Relaxed crystal structures

Cs2MnO3 (C2/c), relaxed in r2SCAN+U:
{"group": "C2/c", "cell": {"a": 9.675, "b": 10.074, "c": 5.116, "beta": 107.99}, "sites": [["Cs", "8f", 0.1659, 0.3532, 0.1633], ["Mn", "4a", 0, 0, 0], ["O", "4e", 0, 0.8554, 0.25], ["O", "8f", 0.1368, 0.0724, 0.3266]]}

Tl2MnO3 (C2/c), relaxed in r2SCAN+U:
{"group": "C2/c", "cell": {"a": 9.247, "b": 9.099, "c": 5.033, "beta": 110.13}, "sites": [["Tl", "8f", 0.1554, 0.353, 0.1612], ["Mn", "4a", 0, 0, 0], ["O", "4e", 0, 0.843, 0.25], ["O", "8f", 0.1446, 0.0821, 0.3407]]}

Cs3Mn2O6 (R3m), relaxed in r2SCAN+U:
{"group": "R3m", "cell": {"a": 12.34, "c": 5.024}, "sites": [["Cs", "9b", 0.1635, 0.8365, 0], ["Mn", "3a", 0, 0, 0.1842], ["Mn", "3a", 0, 0, 0.695], ["O", "9b", 0.0667, 0.9333, 0.44], ["O", "9b", 0.2658, 0.7342, 0.6055]]}

Rb2MnO3 (C2/c), relaxed in PBE+U:
{"group": "C2/c", "cell": {"a": 9.001, "b": 10.008, "c": 5.191, "beta": 109.22}, "sites": [["Rb", "8f", 0.1679, 0.3413, 0.1665], ["Mn", "4a", 0, 0, 0], ["O", "4e", 0, 0.8517, 0.25], ["O", "8f", 0.1505, 0.0722, 0.3331]]}
